Relaxed structures: Pnna BiNbO4(010) on P42/mnm SnO2(101)

1 cell of BiNbO4(010) on 1 of SnO2(101), with [001] along [010]; the film is strained by +0.9% and −4.6% in the plane and +1.4% along its normal. The learned potential PET-MAD placed the film on the substrate, for up to three pairs of terminations. DFT then relaxed up to 6 Å on each side of the interface, with the rest of the substrate held and the rest of the film rigid, and the same atoms of each slab alone.

The interface (8 Bi, 8 Nb, 60 O and 14 Sn atoms), relaxed in r2SCAN+rVV10:
90
Lattice="4.7519 0 0 0 5.7317 0 0 0 56" pbc="T T F"
O 1.494 3.851 7.449
O 0.876 0.989 7.45
Sn 2.195 2.227 8.322
Sn 0.182 5.092 8.323
O 3.286 0.513 9.021
O 3.84 3.379 9.023
O 1.455 2.027 10.204
O 0.92 4.892 10.205
Sn 2.407 0.357 10.93
Sn 4.72 3.222 10.93
O 3.3 4.433 11.749
O 3.825 1.568 11.751
O 1.452 0.232 12.778
O 0.923 3.098 12.778
Sn 0 1.436 13.59
Sn 2.376 4.302 13.59
O 3.3 2.64 14.402
O 3.828 5.506 14.402
O 0.923 1.306 15.435
O 1.452 4.172 15.435
Sn 2.376 2.51 16.247
Sn 0 5.376 16.247
O 3.3 0.848 17.059
O 3.828 3.714 17.059
O 1.452 2.38 18.092
O 0.923 5.246 18.092
Sn 2.376 0.718 18.904
Sn 0 3.584 18.904
O 3.828 1.922 19.716
O 3.3 4.788 19.716
O 1.487 0.607 20.774
O 0.898 3.478 20.77
Sn 4.745 1.798 21.552
Sn 2.391 4.646 21.564
O 3.923 0.064 22.271
O 3.223 2.935 22.33
O 0.84 1.725 23.462
O 1.54 4.564 23.503
Sn 0.004 5.708 24.147
Sn 2.404 2.788 24.248
O 3.169 1.053 24.77
O 3.865 4.045 24.858
Bi 2.599 5.284 26.293
O 0.4 0.149 26.354
O 1.845 2.972 26.362
O 3.237 1.124 27.909
O 3.859 4.066 27.936
Nb 2.33 2.702 28.226
Nb 0.079 5.636 28.394
O 1.583 4.625 28.799
O 0.83 1.735 28.897
O 3.005 2.83 30.189
O 4.125 5.666 30.23
Bi 4.645 1.936 31.298
Bi 2.43 4.802 31.295
O 3.159 0.962 32.478
O 3.917 3.827 32.476
O 1.129 2.559 33.565
O 1.191 5.425 33.564
Nb 2.351 1.361 34.253
Nb 4.725 4.226 34.255
O 3.595 2.533 34.948
O 3.478 5.398 34.948
O 1.538 0.971 36.036
O 0.787 3.84 36.034
Bi 0.057 1.952 37.215
Bi 2.27 4.823 37.209
O 0.782 0.061 38.39
O 1.541 2.93 38.392
O 3.576 1.339 39.481
O 3.504 4.203 39.482
Nb 2.349 2.532 40.17
Nb 4.728 5.398 40.172
O 1.11 1.354 40.863
O 1.218 4.222 40.865
O 3.914 0.054 41.955
O 3.159 2.917 41.957
Bi 4.645 1.936 43.132
Bi 2.43 4.802 43.129
O 3.133 0.956 44.268
O 3.874 3.802 44.361
O 1.171 5.405 45.344
O 1.159 2.586 45.386
Nb 2.212 1.224 46.032
Nb 4.694 4.219 46.154
O 3.582 2.44 46.743
O 3.509 5.461 46.742
O 1.401 1.038 47.789
O 0.651 3.802 47.917
Bi 4.552 2.032 48.549

The strained slab of Pnna BiNbO4(010) alone (8 Bi, 8 Nb and 32 O atoms), relaxed in r2SCAN+rVV10:
48
Lattice="4.7519 0 0 0 5.7317 0 0 0 35.84" pbc="T T F"
Bi 2.644 5.069 6.737
O 1.751 3.16 7.215
O 0.814 0.089 7.301
O 3.294 1.088 8.268
O 3.646 4.228 8.431
Nb 2.386 2.61 8.901
Nb 0.138 5.612 9.107
O 0.94 1.603 9.668
O 1.321 4.357 9.707
O 3.173 2.909 10.761
O 3.954 0.06 10.867
Bi 4.642 1.947 11.999
Bi 2.428 4.813 11.996
O 3.157 0.973 13.179
O 3.914 3.837 13.177
O 1.127 2.57 14.266
O 1.188 5.436 14.265
Nb 2.349 1.372 14.954
Nb 4.722 4.237 14.956
O 3.592 2.544 15.649
O 3.475 5.409 15.649
O 1.535 0.982 16.737
O 0.784 3.851 16.736
Bi 0.054 1.963 17.916
Bi 2.267 4.834 17.91
O 0.779 0.072 19.091
O 1.538 2.941 19.093
O 3.573 1.35 20.183
O 3.502 4.214 20.183
Nb 2.347 2.543 20.871
Nb 4.725 5.409 20.873
O 1.107 1.365 21.564
O 1.215 4.233 21.566
O 3.911 0.065 22.656
O 3.157 2.928 22.658
Bi 4.642 1.947 23.833
Bi 2.428 4.813 23.83
O 3.131 0.967 24.969
O 3.872 3.813 25.062
O 1.169 5.416 26.045
O 1.157 2.596 26.087
Nb 2.209 1.235 26.733
Nb 4.691 4.229 26.856
O 3.579 2.451 27.444
O 3.506 5.472 27.443
O 1.399 1.049 28.49
O 0.649 3.812 28.618
Bi 4.55 2.043 29.25
